Relaxed point defects in La2PdO4 (Cmce)

Each is one defect in a periodic cell, named by the atoms that it adds and removes. Nearby atoms may have rearranged, and its site needn't be the most stable one. Unless it was free, the lattice is the bulk crystal's, which may come from another functional.

One O vacancy (La24O47Pd12, charge +2), loosely relaxed in r2SCAN:
83
Lattice="0 0 11.4576 -6.4369 -8.5961 5.7288 6.4369 -8.5961 5.7288" pbc="T T T"
O -0.057 -1.186 1.686
Pd -0.019 -2.888 2.863
O -0.03 -4.573 4.032
O 0.067 -1.668 4.538
Pd 0.001 -5.737 5.728
La -1.979 -2.904 5.708
La 1.96 -2.889 5.756
O 0.054 -9.783 6.905
O -0.037 -4.037 6.909
O 3.22 -10.072 7.157
O -3.221 -9.826 7.156
O 3.214 -7.197 7.156
O -3.216 -4.541 7.161
O 3.214 -4.365 7.156
O -0.17 -6.919 7.402
O 0.03 -1.147 7.446
La -1.986 -11.425 8.595
La 1.95 -11.441 8.562
Pd -0.004 -8.59 8.592
La 4.428 -8.597 8.599
La 1.969 -5.738 8.595
Pd 0.006 -2.846 8.594
La -4.631 -8.736 8.73
La -1.854 -5.65 8.691
O -0.032 -10.285 9.756
O -3.258 -7.138 9.834
O 0 -4.539 9.783
O -3.2 -12.857 10.03
O 3.175 -12.85 10.009
O -3.266 -10.007 10.043
O 3.218 -9.997 10.032
O 3.188 -7.119 10.028
O -3.173 -4.258 10.034
O -0.01 -13.137 10.264
O -0.041 -7.417 10.291
O 0.029 -1.687 10.288
La 1.857 -14.239 11.349
La -1.98 -8.615 11.439
Pd 0.003 -17.186 11.454
La -1.971 -14.334 11.453
Pd -0.004 -11.443 11.451
La 1.968 -8.604 11.46
Pd 6.406 -8.587 11.484
Pd 0.01 -5.73 11.479
La -1.947 -2.843 11.481
La 1.973 -2.824 11.456
O 0.174 -15.515 12.644
O -0.032 -9.742 12.598
O 0.028 -4.024 12.622
O -3.222 -10.075 12.891
O 3.218 -10.141 12.884
O -3.216 -7.205 12.886
O 3.217 -7.203 12.888
O -3.217 -4.352 12.884
O 0.041 -12.633 13.136
O -0.015 -6.874 13.17
Pd 0.005 -14.332 14.318
La -1.961 -11.497 14.283
La 1.978 -11.499 14.333
La -4.463 -8.603 14.332
Pd 0.026 -8.586 14.29
La 4.468 -8.608 14.312
La -1.977 -5.73 14.343
La 1.981 -5.713 14.318
O -0.064 -16.021 15.503
O -0.079 -10.263 15.509
O -3.247 -12.851 15.747
O -3.17 -10.007 15.73
O 3.215 -10 15.741
O 3.245 -7.121 15.743
O -3.184 -7.142 15.942
O 0.023 -13.168 16.014
O 0.06 -7.426 16
La -1.804 -8.729 17.051
La -1.984 -14.314 17.18
La 1.97 -14.327 17.163
Pd 0.014 -11.484 17.184
La 2.004 -8.602 17.174
O 0.009 -15.469 18.333
O -3.22 -12.862 18.612
O -0.031 -12.618 18.884
Pd -0.018 -14.325 20.025
O 0.036 -16.011 21.213

One La vacancy (La23O48Pd12, charge -3), loosely relaxed in r2SCAN:
83
Lattice="0 0 11.4576 -6.4369 -8.5961 5.7288 6.4369 -8.5961 5.7288" pbc="T T T"
O -0.028 -1.155 1.697
Pd -0.005 -2.863 2.853
O -0.06 -4.548 4.029
O 3.165 -4.257 4.315
O 0.009 -1.702 4.563
Pd -0.015 -5.763 5.724
La -1.963 -2.869 5.691
La 1.983 -2.84 5.757
O -0.005 -4.037 6.89
O 0.348 -9.925 7.055
O -3.17 -4.303 7.128
O 3.288 -10.071 7.151
O 3.215 -7.199 7.17
O 3.227 -4.322 7.189
O -3.354 -10.197 7.282
O -3.39 -7.069 7.267
O 0.124 -6.893 7.421
O 0.007 -1.165 7.421
La -4.431 -8.602 8.539
La -1.974 -5.786 8.519
La -2.004 -11.456 8.578
La 1.94 -11.427 8.555
Pd -0.015 -8.59 8.551
La 4.486 -8.586 8.583
La 1.985 -5.716 8.619
Pd -0.01 -2.87 8.585
O 0.019 -4.571 9.74
O -0.039 -10.281 9.782
O 3.217 -12.803 10.011
O 3.2 -9.961 10.005
O -3.168 -7.133 10.035
O 3.23 -7.125 10.038
O -3.206 -9.991 10.062
O -0.042 -13.17 10.296
O 0.02 -7.413 10.269
O -0.087 -1.699 10.287
La 1.991 -14.367 11.445
Pd -0.012 -5.723 11.448
La -1.97 -2.884 11.441
La -1.972 -14.308 11.463
Pd -0.01 -11.469 11.461
Pd -6.43 -8.596 11.454
La -1.943 -8.599 11.454
La 1.964 -8.594 11.457
La 1.991 -2.826 11.461
O -0.085 -15.493 12.618
O 0.022 -9.779 12.641
O -0.038 -4.021 12.611
O -3.201 -7.203 12.844
O -3.17 -10.062 12.869
O 3.227 -10.067 12.871
O 3.205 -7.231 12.902
O 3.214 -4.388 12.9
O -0.034 -6.91 13.13
O 0.016 -12.621 13.168
Pd -0.01 -14.322 14.321
La 1.986 -11.475 14.292
La 4.482 -8.609 14.327
La -2.008 -5.743 14.332
La -1.98 -11.404 14.389
La -4.424 -8.593 14.365
Pd -0.017 -8.601 14.359
La 1.943 -5.769 14.354
O 0.006 -16.026 15.487
O 0.124 -10.301 15.487
O -3.391 -10.122 15.642
O -3.358 -6.998 15.628
O 3.228 -12.874 15.719
O 3.215 -9.995 15.741
O -3.167 -12.892 15.78
O 3.288 -7.124 15.759
O 0.346 -7.271 15.859
O -0.003 -13.154 16.015
La 1.986 -14.356 17.153
La -1.962 -14.32 17.223
Pd -0.014 -11.429 17.184
La 1.944 -8.596 17.182
Pd 6.421 -8.596 17.182
O 0.018 -15.49 18.344
O 3.168 -12.933 18.593
O -0.063 -12.647 18.876
Pd -0.003 -14.33 20.056
O -0.027 -16.039 21.209

One Pd vacancy (La24O48Pd11, charge -2), loosely relaxed in r2SCAN:
83
Lattice="0 0 11.4576 -6.4369 -8.5961 5.7288 6.4369 -8.5961 5.7288" pbc="T T T"
O -0.004 -1.372 1.725
Pd -0.002 -2.923 2.928
O 0 -4.689 4.031
O -0.003 -1.738 4.607
Pd -0.002 -5.797 5.712
La -1.978 -2.892 5.735
La 1.97 -2.888 5.734
Pd -0.002 -0.002 5.728
O -0.005 -4.093 6.808
O 0.001 -9.685 6.88
O -3.239 -7.219 7.148
O 3.235 -7.221 7.148
O -3.238 -10.061 7.159
O 3.237 -10.062 7.155
O -3.26 -4.365 7.154
O 3.253 -4.364 7.154
O 0.002 -1.19 7.409
O -0.004 -6.889 7.471
La -4.556 -8.593 8.53
La 4.552 -8.59 8.531
La -1.993 -11.459 8.594
La 1.988 -11.456 8.594
Pd -0.002 -8.588 8.611
La -1.991 -5.732 8.582
La 1.989 -5.739 8.581
Pd 0 -2.953 8.555
O -0.004 -10.317 9.732
O 0.001 -4.637 9.73
O -3.196 -12.87 10.033
O 3.194 -12.87 10.029
O -3.259 -9.982 10.018
O 3.255 -9.981 10.017
O -3.245 -7.118 10.007
O 3.245 -7.116 10.011
O -0.002 -1.734 10.09
O -0.004 -13.132 10.288
O 0.002 -7.481 10.338
La -1.887 -14.396 11.449
La 1.884 -14.391 11.445
Pd -0.003 -11.436 11.454
La -2.016 -8.6 11.454
La 2.015 -8.598 11.458
Pd 0.002 -5.76 11.46
La -1.884 -2.805 11.465
La 1.882 -2.795 11.47
O 0.001 -9.716 12.577
O -0.002 -4.064 12.626
O 0 -15.461 12.823
O -3.244 -10.079 12.904
O 3.246 -10.076 12.905
O -3.253 -7.214 12.896
O 3.257 -7.213 12.897
O -3.195 -4.325 12.883
O 3.19 -4.326 12.882
O -0.004 -12.559 13.184
O 0.002 -6.88 13.181
La -1.993 -11.462 14.335
La 1.991 -11.459 14.331
Pd -0.001 -8.608 14.303
La -1.989 -5.737 14.32
La 1.987 -5.737 14.322
Pd -0.001 -14.243 14.359
La -4.553 -8.603 14.381
La 4.556 -8.606 14.385
O -0.002 -10.308 15.443
O -0.001 -16.006 15.504
O -3.262 -12.831 15.763
O 3.256 -12.83 15.759
O -3.241 -9.976 15.765
O 3.238 -9.976 15.767
O -3.236 -7.134 15.757
O 3.237 -7.134 15.755
O -0.003 -7.511 16.034
O 0.002 -13.103 16.106
La -1.972 -14.303 17.18
La 1.974 -14.304 17.179
Pd -0.001 -11.399 17.202
La -1.986 -8.602 17.186
La 1.983 -8.596 17.183
O 0.001 -15.458 18.307
O -0.004 -12.507 18.884
Pd -0.001 -14.273 19.986
O 0.004 -15.823 21.19

One interstitial La atom (La25O48Pd12, charge +3), loosely relaxed in r2SCAN:
85
Lattice="0 0 11.4576 -6.4369 -8.5961 5.7288 6.4369 -8.5961 5.7288" pbc="T T T"
O 0.093 -1.365 1.667
Pd -0.007 -2.907 2.918
O -0.159 -4.605 4.042
O 3.09 -4.225 4.345
O -0.112 -1.653 4.543
Pd 0.021 -5.727 5.706
La -2.053 -2.899 5.691
Pd -3.808 -8.552 5.777
La 1.849 -2.81 5.788
O -0.155 -4.077 6.842
O 0.362 -9.812 6.98
O -3.285 -9.969 7.136
O 3.521 -10.029 7.101
O -3.503 -7.172 7.177
O 3.331 -7.185 7.179
O 3.092 -4.273 7.228
O -0.16 -7.005 7.334
O -0.016 -1.229 7.375
La 1.96 -11.397 8.511
La -2.094 -5.762 8.541
Pd 0.041 -8.599 8.634
La 1.898 -5.741 8.597
Pd -0.036 -2.964 8.553
La -2.055 -11.455 8.658
La -4.616 -8.609 8.75
La 4.451 -8.565 8.785
O -0.173 -4.622 9.747
O -0.034 -10.293 9.753
O 3.099 -12.856 9.984
O 3.126 -9.973 10.01
O -3.294 -7.12 10.033
O 3.13 -7.105 10.044
O 3.087 -4.243 10.038
O -3.29 -9.988 10.074
O 0.041 -1.711 10.096
O -0.165 -13.063 10.245
O -0.112 -7.448 10.293
La 1.771 -14.181 11.44
La 1.859 -8.593 11.443
La -1.987 -3.095 11.381
La -2.03 -14.101 11.529
Pd -0.047 -11.402 11.456
La -2.047 -8.566 11.491
Pd 6.396 -8.583 11.469
Pd -0.044 -5.77 11.457
La 1.835 -2.941 11.512
O -0.091 -9.72 12.61
O -0.071 -4.099 12.663
O -0.078 -15.462 12.83
O 3.105 -12.905 12.874
O -3.278 -10.052 12.944
O 3.151 -10.046 12.855
O -3.346 -7.187 12.909
O 3.074 -7.17 12.883
O 3.138 -4.298 12.954
O -0.115 -12.546 13.176
O -0.121 -6.879 13.159
La 4.449 -8.547 14.099
La 1.939 -11.415 14.313
La -4.601 -8.601 14.253
Pd 0.053 -8.567 14.264
La -2.088 -5.722 14.309
Pd -0.058 -14.21 14.371
La -2.059 -11.425 14.384
La 1.916 -5.751 14.392
O -0.042 -15.934 15.561
O -0.049 -10.188 15.563
O 3.073 -12.896 15.712
O 3.427 -9.98 15.724
O -3.292 -9.917 15.844
O 3.474 -7.127 15.79
O 0.337 -7.367 15.929
O -3.341 -7.149 15.85
O -0.178 -13.1 16.082
La -1.226 -8.647 17.143
La 1.837 -14.356 17.164
La -2.074 -14.267 17.213
Pd 0.044 -11.465 17.215
La 2.225 -8.596 17.167
La 5.751 -8.604 17.183
O -0.17 -15.514 18.383
O 3.131 -12.946 18.573
O -0.102 -12.558 18.89
Pd -0.017 -14.267 20.002
O 0.054 -15.809 21.253

One interstitial Pd atom (La24O48Pd13, charge +2), loosely relaxed in r2SCAN:
85
Lattice="0 0 11.4576 -6.4369 -8.5961 5.7288 6.4369 -8.5961 5.7288" pbc="T T T"
O -0.035 -1.184 1.706
Pd -0.029 -2.873 2.867
O -0.002 -4.569 4.026
O -3.123 -4.25 4.295
O 3.152 -4.308 4.354
O -0.047 -1.667 4.548
La -4.257 -5.729 5.733
Pd -0.114 -5.732 5.728
Pd 2.663 -5.738 5.722
La -1.961 -2.821 5.746
La 1.88 -2.757 5.73
O -0.05 -9.801 6.913
O -0.032 -4.017 6.895
O 3.155 -7.165 7.097
O 3.114 -4.371 7.142
O -3.243 -10.087 7.16
O 3.198 -10.057 7.168
O -3.121 -7.217 7.161
O -3.179 -4.315 7.189
O -0.001 -6.897 7.427
O -0.033 -1.14 7.443
La 1.967 -11.484 8.621
La -1.996 -11.449 8.577
La -4.467 -8.576 8.57
Pd -0.031 -8.59 8.591
La 4.439 -8.617 8.604
La -1.954 -5.728 8.625
Pd -0.037 -2.848 8.59
La 1.881 -5.751 8.708
O -0.042 -10.278 9.752
O -0.016 -4.534 9.784
O -3.237 -10.01 10.018
O 3.195 -9.975 10.025
O -3.23 -7.126 10.023
O 3.21 -7.134 10.019
O 0.274 -13.055 10.187
O 0.009 -7.408 10.271
O -0.042 -1.703 10.297
Pd 0.057 -11.406 11.441
La -1.984 -8.598 11.447
La 1.945 -2.874 11.443
La -1.22 -14.32 11.472
La 1.948 -8.594 11.469
Pd 6.423 -8.579 11.47
Pd -0.046 -5.731 11.456
La -1.982 -2.868 11.469
O -0.035 -9.758 12.617
O 0.012 -4.055 12.643
O 0.278 -15.6 12.731
O -3.244 -10.076 12.894
O 3.2 -10.045 12.911
O -3.238 -7.217 12.881
O 3.206 -7.198 12.894
O -3.232 -4.339 12.892
O 3.21 -4.33 12.889
O -0.068 -12.726 13.062
O -0.019 -6.931 13.128
La 1.879 -5.713 14.198
La -2.002 -11.482 14.313
La 1.972 -11.465 14.318
La -4.466 -8.597 14.319
Pd -0.038 -8.614 14.325
La 4.435 -8.582 14.337
La -1.953 -5.738 14.292
Pd 0.067 -14.35 14.379
O -0.035 -16.039 15.504
O -0.031 -10.323 15.472
O -3.236 -12.863 15.745
O -3.24 -10.014 15.734
O -3.188 -7.149 15.728
O 3.198 -12.844 15.766
O 3.192 -9.99 15.75
O 3.087 -7.108 15.759
O -0.038 -13.175 16.025
O -0.046 -7.451 16.02
La -1.97 -14.328 17.184
La 1.973 -14.332 17.186
Pd -0.01 -11.483 17.174
Pd -6.38 -8.652 17.203
La 1.874 -8.715 17.182
La -1.959 -8.645 17.17
O -0.032 -15.481 18.347
O -0.032 -12.62 18.868
Pd 0.063 -14.308 19.997
O -0.082 -15.921 21.322

O in place of one La atom (La23O49Pd12, charge -1), loosely relaxed in r2SCAN:
84
Lattice="0 0 11.4576 -6.4369 -8.5961 5.7288 6.4369 -8.5961 5.7288" pbc="T T T"
O 0.078 -1.175 1.695
Pd -0.006 -2.868 2.866
O -0.075 -4.549 4.042
O 0.039 -1.712 4.569
Pd -0.027 -5.774 5.728
La -1.95 -2.87 5.68
Pd 0.004 -0.009 5.722
La 1.993 -2.869 5.757
O -3.139 -10.06 6.906
O 0.039 -4.043 6.894
O 0.355 -9.946 7.065
O -3.143 -4.304 7.128
O 3.308 -10.072 7.159
O 3.239 -7.21 7.163
O -3.37 -7.063 7.302
O 0.132 -6.902 7.423
O 0.02 -1.16 7.422
Pd -0.022 -8.598 8.544
La -1.953 -5.782 8.541
La -1.941 -11.5 8.597
La 1.947 -11.427 8.558
La 4.495 -8.586 8.581
La -4.463 -8.53 8.557
La 2.001 -5.724 8.573
Pd -0.018 -2.867 8.57
O -0.08 -10.295 9.773
O 0.128 -4.529 9.796
O -3.224 -12.85 10.03
O 3.223 -12.809 10.008
O -3.216 -10.01 9.962
O 3.197 -9.952 9.998
O -3.184 -7.145 10.046
O 3.249 -7.095 10.035
O -0.037 -13.155 10.27
O -0.026 -7.435 10.272
O -0.014 -1.708 10.283
La 2.007 -14.359 11.445
Pd -0.047 -5.762 11.45
La 1.81 -3.02 11.424
La -2.001 -2.885 11.438
La -1.935 -14.34 11.452
Pd -0.008 -11.467 11.452
La -1.954 -8.605 11.453
La 1.961 -8.581 11.451
Pd -0.001 -0.012 11.454
O -0.025 -15.505 12.62
O -0.005 -9.786 12.634
O -0.088 -4.062 12.639
O -3.257 -7.23 12.832
O -3.151 -12.922 12.905
O 3.233 -10.047 12.854
O 3.186 -7.183 12.899
O 3.128 -4.294 12.899
O -3.188 -10.087 12.989
O -0.08 -6.929 13.129
O 0.009 -12.625 13.162
Pd -0.006 -14.329 14.317
La -1.86 -11.481 14.348
La 2.014 -11.461 14.276
La 4.471 -8.591 14.314
La -4.472 -8.529 14.337
La -2.013 -5.731 14.309
Pd -0.025 -8.611 14.358
La 1.912 -5.774 14.382
O 0.064 -16.026 15.485
O 0.128 -10.311 15.478
O -3.379 -7.01 15.597
O 3.224 -12.882 15.716
O 3.23 -9.996 15.733
O -3.216 -12.804 15.755
O 3.277 -7.12 15.752
O 0.336 -7.277 15.856
O -0.082 -13.145 15.993
O -3.154 -9.985 15.968
La 1.952 -14.349 17.141
La -1.982 -14.289 17.231
Pd -0.009 -11.425 17.176
O -3.06 -9.163 17.185
La 1.948 -8.601 17.181
O -0.016 -15.503 18.345
O 3.137 -12.936 18.582
O -0.127 -12.671 18.854
Pd -0.006 -14.335 20.05
O -0.032 -16.038 21.215

O in place of one La atom (La23O49Pd12, charge -3), relaxed in r2SCAN:
84
Lattice="0 0 11.4576 -6.4369 -8.5961 5.7288 6.4369 -8.5961 5.7288" pbc="T T T"
O 0.042 -1.179 1.689
Pd -0.004 -2.871 2.849
O -0.106 -4.553 4.032
O 3.118 -4.278 4.366
O 0.086 -1.701 4.556
La -1.933 -2.906 5.637
Pd 6.363 -8.593 5.727
Pd 0.006 -5.773 5.714
La 1.998 -2.815 5.829
O -4.173 -8.01 6.341
O -0.026 -4.049 6.894
O 0.388 -9.92 7.038
O 3.343 -10.057 7.112
O -3.171 -7.238 7.094
O -3.189 -4.369 7.081
O 3.159 -7.199 7.173
O 3.213 -4.322 7.243
O -3.283 -10.309 7.428
O 0.105 -6.888 7.421
O 0.144 -1.165 7.422
La 1.971 -11.393 8.498
Pd 0.012 -8.594 8.54
La 4.521 -8.555 8.537
La -1.935 -5.755 8.491
La -4.403 -8.702 8.621
Pd 0.004 -2.865 8.58
La -1.953 -11.535 8.669
La 1.977 -5.74 8.655
O -0.094 -4.581 9.72
O 0.022 -10.285 9.781
O -3.199 -4.29 9.935
O 3.189 -12.771 9.963
O 3.266 -9.96 9.968
O -3.108 -7.138 9.957
O 3.286 -7.131 10.033
O -3.15 -10.015 10.15
O -0.088 -13.184 10.292
O 0.113 -7.411 10.254
O -0.05 -1.699 10.282
La 1.955 -14.356 11.335
La 2.027 -8.623 11.433
Pd 0.017 -5.728 11.435
La -1.945 -2.891 11.39
La -2.01 -14.308 11.498
Pd 0.018 -11.479 11.46
Pd -6.421 -8.599 11.459
La -1.873 -8.597 11.464
La 2.035 -2.773 11.534
O 0.133 -9.795 12.637
O -0.041 -4.026 12.603
O -0.258 -15.508 12.666
O 3.316 -10.101 12.844
O -3.179 -7.205 12.772
O -3.072 -10.057 12.916
O 3.233 -7.26 12.904
O 3.23 -4.431 12.942
O -0.02 -6.921 13.111
O 0.014 -12.632 13.164
La 2.005 -11.47 14.248
La -1.973 -5.686 14.242
Pd -0.001 -14.331 14.321
Pd 0.019 -8.611 14.35
La 4.54 -8.619 14.319
La -1.952 -11.445 14.442
La -4.342 -8.587 14.403
La 1.951 -5.795 14.362
O 0.1 -16.034 15.488
O 0.169 -10.304 15.486
O -3.308 -6.887 15.501
O -3.338 -10.144 15.672
O 3.244 -10.007 15.695
O 3.33 -7.144 15.746
O -3.21 -12.899 15.827
O 0.386 -7.277 15.848
O -0.016 -13.155 16.012
La 1.998 -14.375 17.104
La -1.952 -14.317 17.237
Pd 0.013 -11.434 17.183
La 1.966 -8.618 17.152
O 0.027 -15.486 18.332
O 3.163 -12.919 18.522
O -0.051 -12.648 18.874
Pd -0.003 -14.342 20.042
O 0.065 -16.031 21.208

O in place of one La atom (La23O49Pd12, charge -2, atomic moments summing to 0.9 μB), loosely relaxed in r2SCAN:
84
Lattice="0 0 11.4576 -6.4369 -8.5961 5.7288 6.4369 -8.5961 5.7288" pbc="T T T"
O 0.018 -1.172 1.704
Pd -0.004 -2.882 2.852
O -0.118 -4.549 4.037
O 3.122 -4.285 4.372
O 0.132 -1.7 4.553
La -1.929 -2.911 5.635
Pd 6.423 -8.581 5.739
Pd 0.005 -5.769 5.72
La 2.009 -2.838 5.861
O -4.141 -8.132 6.225
O -0.03 -4.045 6.91
O 0.389 -9.909 7.034
O 3.345 -10.051 7.103
O -3.433 -7.294 7.068
O -3.187 -4.427 7.069
O 3.167 -7.195 7.167
O 3.234 -4.325 7.254
O 0.057 -6.887 7.421
O 0.153 -1.163 7.432
O -3.296 -10.301 7.464
La 1.967 -11.374 8.483
Pd 0.007 -8.592 8.54
La 4.508 -8.551 8.545
La -1.913 -5.73 8.524
La 1.979 -5.738 8.648
Pd 0.01 -2.858 8.591
La -1.94 -11.544 8.681
La -4.461 -8.798 8.716
O -0.103 -4.576 9.729
O 0.036 -10.275 9.785
O 3.176 -12.755 9.95
O -3.134 -7.156 9.906
O -3.188 -4.297 9.933
O 3.28 -9.958 9.966
O 3.269 -7.126 10.029
O -3.147 -10.032 10.18
O -0.107 -13.156 10.27
O 0.097 -7.407 10.254
O -0.025 -1.689 10.298
La 1.918 -14.283 11.256
La 2.023 -8.626 11.43
Pd 0.016 -5.728 11.44
La -1.937 -2.891 11.391
La -2.008 -14.309 11.499
Pd 0.017 -11.465 11.466
Pd -6.424 -8.601 11.468
La -1.866 -8.59 11.469
La 2.05 -2.788 11.543
O -0.16 -15.471 12.632
O 0.122 -9.784 12.642
O -0.025 -4.028 12.607
O 3.316 -10.12 12.837
O -3.18 -7.197 12.765
O -3.065 -10.053 12.936
O 3.231 -7.262 12.898
O 3.244 -4.428 12.947
O -0.026 -6.917 13.113
O 0.03 -12.622 13.166
La 2.014 -11.473 14.249
La -1.966 -5.679 14.232
Pd 0.011 -14.327 14.321
La 4.539 -8.619 14.306
La -4.333 -8.588 14.395
Pd 0.023 -8.604 14.355
La 1.961 -5.799 14.367
La -1.947 -11.44 14.451
O 0.069 -16.032 15.493
O 0.189 -10.292 15.495
O -3.301 -6.875 15.513
O -3.321 -10.114 15.709
O 3.261 -10.012 15.691
O 3.344 -7.151 15.744
O -3.216 -12.89 15.826
O 0.391 -7.264 15.85
O -0.019 -13.148 16.008
La 1.991 -14.37 17.099
La 1.974 -8.62 17.137
La -1.954 -14.324 17.227
Pd 0.013 -11.429 17.184
O 0.026 -15.485 18.329
O 3.165 -12.914 18.515
O -0.04 -12.647 18.868
Pd -0.003 -14.34 20.032
O 0.07 -16.025 21.209

O in place of one Pd atom (La24O49Pd11, charge -2), loosely relaxed in r2SCAN:
84
Lattice="0 0 11.4576 -6.4369 -8.5961 5.7288 6.4369 -8.5961 5.7288" pbc="T T T"
O 0.007 -1.566 1.67
Pd 0 -3.018 2.928
O 0.011 -4.756 4.052
O -3.193 -4.28 4.254
O 3.206 -4.286 4.276
O -0.029 -1.725 4.548
Pd 0.002 -5.844 5.722
La -1.962 -2.888 5.731
La 1.939 -2.897 5.723
O -0.028 -4.124 6.799
O 0.002 -9.684 6.874
O -3.239 -10.08 7.131
O -3.245 -7.23 7.102
O 3.265 -7.229 7.142
O -3.259 -4.356 7.122
O 3.22 -4.36 7.136
O 3.241 -10.08 7.164
O 0.007 -1.212 7.361
O 0.021 -6.916 7.487
La -4.551 -8.63 8.506
La 4.553 -8.643 8.548
La -1.99 -5.746 8.538
Pd -0.004 -2.968 8.532
La -2.005 -11.468 8.58
La 1.975 -11.47 8.577
Pd 0.003 -8.612 8.612
La 2.001 -5.759 8.58
O -0.037 -10.34 9.729
O 0.002 -4.649 9.722
O -3.275 -10.016 10.009
O 3.219 -10.016 10.027
O -3.23 -7.142 9.968
O 3.26 -7.141 10.01
O -3.167 -4.254 10
O 3.181 -4.25 10.019
O -0.017 -1.734 10.056
O 0.008 -13.135 10.282
O 0.025 -7.515 10.324
La 1.979 -14.371 11.338
La -1.964 -14.353 11.384
La -2.014 -8.631 11.419
Pd 0.001 -5.802 11.435
Pd 0.003 -11.436 11.459
La 2.025 -8.601 11.47
La -1.875 -2.823 11.459
La 1.853 -2.823 11.454
O -0.001 -9.717 12.559
O -0.028 -4.155 12.63
O -0.017 -16.485 12.659
O 0.024 -15.038 12.712
O -3.267 -10.082 12.88
O 3.266 -10.08 12.91
O -3.229 -7.228 12.854
O 3.286 -7.222 12.893
O -3.198 -4.336 12.864
O 3.168 -4.337 12.873
O 0.038 -6.929 13.153
O -0.016 -12.464 13.252
La -2.027 -11.448 14.322
La 2.01 -11.446 14.334
La -4.554 -8.598 14.341
Pd 0.002 -8.637 14.299
La -1.95 -5.755 14.26
La 1.971 -5.772 14.293
Pd 0.002 -14.139 14.44
La 4.574 -8.622 14.382
O -0.032 -10.323 15.446
O 0.014 -15.973 15.473
O 3.227 -7.152 15.739
O -3.186 -7.15 15.696
O -3.283 -9.978 15.757
O 3.254 -9.98 15.778
O 0.024 -7.546 16.031
O 0.018 -13.115 16.182
Pd 0.003 -17.178 17.149
La -1.984 -14.309 17.183
La 2.003 -14.327 17.158
Pd -0.005 -11.388 17.212
La -1.973 -8.619 17.158
La 1.984 -8.61 17.192
O 0.03 -15.461 18.292
O -0.028 -12.49 18.889
Pd 0.005 -14.266 19.965
O 0.024 -15.82 21.151

O in place of one Pd atom (La24O49Pd11, charge -4), loosely relaxed in r2SCAN:
84
Lattice="0 0 11.4576 -6.4369 -8.5961 5.7288 6.4369 -8.5961 5.7288" pbc="T T T"
O 0.021 -1.419 1.745
Pd 0.037 -2.946 2.956
O 0.094 -4.711 4.049
O -3.153 -4.296 4.368
O 0.121 -1.756 4.633
La 1.971 -8.597 5.73
O 4.686 -8.598 5.735
Pd 0.018 -5.824 5.72
La 2.072 -2.969 5.689
La -1.903 -2.855 5.777
O 0.106 -4.113 6.803
O -0.124 -9.679 6.89
O -3.284 -10.067 7.144
O 3.026 -10.097 7.248
O -3.26 -7.233 7.17
O 3.03 -7.129 7.189
O -3.202 -4.38 7.174
O -0.024 -1.166 7.419
O -0.054 -6.887 7.489
La 4.564 -8.551 8.296
La -1.936 -11.444 8.548
Pd 0.036 -2.947 8.529
La -4.551 -8.607 8.578
Pd 0.009 -8.583 8.615
La -1.967 -5.734 8.613
La 1.984 -5.686 8.597
La 2.016 -11.5 8.695
O 0.014 -10.314 9.743
O 0.029 -4.612 9.74
O -3.105 -12.889 9.958
O -3.184 -9.991 9.999
O 3.35 -9.992 10.046
O -3.223 -7.119 10.032
O 3.287 -7.098 9.986
O 0.026 -1.719 10.04
O -3.103 -4.225 10.053
O 0.056 -13.144 10.291
O 0.055 -7.473 10.345
La -1.858 -14.636 11.396
La 1.902 -2.827 11.431
La 1.911 -14.373 11.474
Pd 0.014 -11.452 11.45
Pd -6.407 -8.597 11.457
La -1.966 -8.599 11.451
La 2.13 -8.594 11.463
Pd 0.013 -5.745 11.463
La -1.86 -2.554 11.52
O 0.047 -9.723 12.567
O 0.049 -4.054 12.625
O 0.034 -15.478 12.876
O -3.109 -12.972 12.861
O -3.227 -10.077 12.871
O 3.282 -10.097 12.933
O -3.171 -7.208 12.912
O 3.366 -7.203 12.871
O -3.106 -4.305 12.954
O 0.022 -12.582 13.173
O 0.032 -6.882 13.169
La 2.02 -5.7 14.22
La -1.974 -11.462 14.294
La 1.982 -11.51 14.323
La -4.549 -8.586 14.329
Pd 0.009 -8.613 14.297
Pd 0.04 -14.248 14.385
La -1.93 -5.75 14.363
La 4.561 -8.649 14.62
O -0.064 -10.307 15.424
O -0.021 -16.026 15.495
O -3.195 -12.817 15.741
O 3.025 -10.064 15.731
O -3.267 -9.967 15.736
O 3.031 -7.097 15.67
O -3.277 -7.132 15.763
O -0.125 -7.513 16.019
O 0.123 -13.079 16.107
La -1.897 -14.338 17.139
La 2.081 -14.234 17.224
Pd 0.018 -11.371 17.194
La -2.005 -8.603 17.178
O 0.13 -15.438 18.283
O -3.16 -12.899 18.542
O 0.079 -12.483 18.866
Pd 0.037 -14.249 19.96
O 0.026 -15.779 21.169
